Relaxed structures: P4/nmm SnO(001) on Fm-3m PbSe(100)

5 cells of SnO(001) on 4 of PbSe(100), with [2-10] along [011]; the film is strained by +2.4% and +2.4% in the plane and −0.7% along its normal. The learned potential PET-MAD placed the film on the substrate, for up to three pairs of terminations. DFT then relaxed up to 6 Å on each side of the interface, with the rest of the substrate held and the rest of the film rigid, and the same atoms of each slab alone.

The strained slab of P4/nmm SnO(001) alone (50 O and 50 Sn atoms), relaxed in r2SCAN+rVV10:
100
Lattice="8.6904 0 0 0 8.6904 0 0 0 34.56" pbc="T T F"
Sn 1.733 0.744 6.592
Sn 5.209 2.482 6.593
Sn 8.686 4.22 6.593
Sn 3.471 5.958 6.593
Sn 6.948 7.696 6.593
O 6.079 0.744 7.72
O 3.471 1.613 7.719
O 0.865 2.482 7.72
O 6.947 3.351 7.719
O 4.34 4.22 7.72
O 1.733 5.089 7.719
O 7.817 5.958 7.72
O 5.209 6.827 7.719
O 2.603 7.696 7.72
O 8.685 8.565 7.719
Sn 7.817 1.613 8.845
Sn 2.602 3.351 8.845
Sn 6.078 5.089 8.845
Sn 0.864 6.827 8.845
Sn 4.34 8.565 8.845
Sn 1.731 0.746 11.411
Sn 5.207 2.484 11.411
Sn 8.684 4.222 11.411
Sn 3.469 5.96 11.411
Sn 6.945 7.698 11.411
O 6.076 0.745 12.537
O 3.468 1.613 12.536
O 0.862 2.483 12.537
O 6.945 3.351 12.536
O 4.338 4.221 12.537
O 1.73 5.089 12.536
O 7.814 5.959 12.537
O 5.207 6.827 12.536
O 2.6 7.697 12.537
O 8.683 8.565 12.536
Sn 7.814 1.614 13.66
Sn 2.6 3.352 13.66
Sn 6.077 5.09 13.66
Sn 0.862 6.829 13.66
Sn 4.338 8.566 13.66
Sn 1.731 0.746 16.15
Sn 5.207 2.484 16.15
Sn 8.684 4.222 16.15
Sn 3.469 5.96 16.15
Sn 6.945 7.698 16.15
O 6.076 0.745 17.276
O 3.468 1.613 17.275
O 0.862 2.483 17.276
O 6.945 3.351 17.275
O 4.338 4.221 17.276
O 1.73 5.089 17.275
O 7.814 5.959 17.276
O 5.207 6.827 17.275
O 2.6 7.697 17.276
O 8.683 8.565 17.275
Sn 7.814 1.614 18.399
Sn 2.6 3.352 18.399
Sn 6.077 5.09 18.399
Sn 0.862 6.829 18.399
Sn 4.338 8.566 18.399
Sn 1.731 0.746 20.889
Sn 5.207 2.484 20.889
Sn 8.684 4.222 20.889
Sn 3.469 5.96 20.889
Sn 6.945 7.698 20.889
O 6.076 0.745 22.015
O 3.468 1.613 22.014
O 0.862 2.483 22.015
O 6.945 3.351 22.014
O 4.338 4.221 22.015
O 1.73 5.089 22.014
O 7.814 5.959 22.015
O 5.207 6.827 22.014
O 2.6 7.697 22.015
O 8.683 8.565 22.014
Sn 7.814 1.614 23.138
Sn 2.6 3.352 23.138
Sn 6.077 5.09 23.138
Sn 0.862 6.829 23.138
Sn 4.338 8.566 23.138
Sn 1.736 0.751 25.784
Sn 5.213 2.489 25.784
Sn 8.689 4.228 25.784
Sn 3.474 5.966 25.784
Sn 6.951 7.704 25.784
O 6.078 0.75 26.904
O 3.475 1.615 26.929
O 0.864 2.488 26.904
O 6.951 3.353 26.929
O 4.34 4.226 26.904
O 1.737 5.091 26.929
O 7.816 5.965 26.904
O 5.213 6.829 26.929
O 2.602 7.703 26.904
O 8.689 8.567 26.929
Sn 7.821 1.615 28.044
Sn 2.607 3.353 28.044
Sn 6.083 5.091 28.044
Sn 0.869 6.829 28.044
Sn 4.345 8.567 28.044
